Relaxed structures: Fm-3m NaCl(100) on I4/mmm Sr2TiO4(001)

1 cell of NaCl(100) on 1 of Sr2TiO4(001), with [01-1] along [010]; the film is strained by −1.1% and −1.1% in the plane and +0.7% along its normal. The learned potential PET-MAD placed the film on the substrate, for up to three pairs of terminations. DFT then relaxed up to 6 Å on each side of the interface, with the rest of the substrate held and the rest of the film rigid, and the same atoms of each slab alone.

The interface (7 Cl, 7 Na, 12 O, 6 Sr and 3 Ti atoms), relaxed in r2SCAN+rVV10:
35
Lattice="3.8813 0 0 0 3.8813 0 0 0 50.4" pbc="T T F"
O 3.874 3.88 7.227
Sr 1.946 1.946 7.393
Ti 0.002 0.004 9.166
O 1.937 0.001 9.18
O 3.878 1.942 9.178
Sr 1.942 1.944 11.025
O 3.876 0.001 11.18
O 1.941 1.941 13.493
Sr 0 0 13.651
O 1.941 0 15.482
O 0 1.941 15.482
Ti 1.941 1.941 15.482
Sr 0 0 17.313
O 1.941 1.941 17.472
O 0.001 3.881 19.78
Sr 1.941 1.941 19.928
Ti 0 0.001 21.779
O 1.942 0 21.767
O 0.001 1.94 21.767
Sr 1.941 1.942 23.54
O 0.002 3.881 23.746
Na 0.002 0 26.164
Cl 1.943 1.941 26.433
Cl 0.003 0.001 29.126
Na 1.944 1.942 29.185
Na 0.004 0.002 31.947
Cl 1.944 1.942 31.947
Cl 0.004 0.002 34.742
Na 1.944 1.942 34.742
Na 0.004 0.002 37.536
Cl 1.944 1.942 37.536
Cl 0.007 0.002 40.317
Na 1.954 1.947 40.348
Na 0.007 0.001 43.068
Cl 1.947 1.94 43.178

The strained slab of Fm-3m NaCl(100) alone (7 Cl and 7 Na atoms), relaxed in r2SCAN+rVV10:
14
Lattice="3.8813 0 0 0 3.8813 0 0 0 30.24" pbc="T T F"
Cl 1.947 1.943 6.688
Na 0.007 0.001 6.799
Cl 0.006 0.002 9.542
Na 1.943 1.945 9.502
Na 0.006 0.003 12.321
Cl 1.947 1.943 12.321
Cl 0.006 0.003 15.116
Na 1.947 1.943 15.116
Na 0.006 0.003 17.91
Cl 1.947 1.943 17.91
Cl 0.01 0.003 20.691
Na 1.958 1.948 20.722
Na 0.01 0.002 23.442
Cl 1.95 1.941 23.552
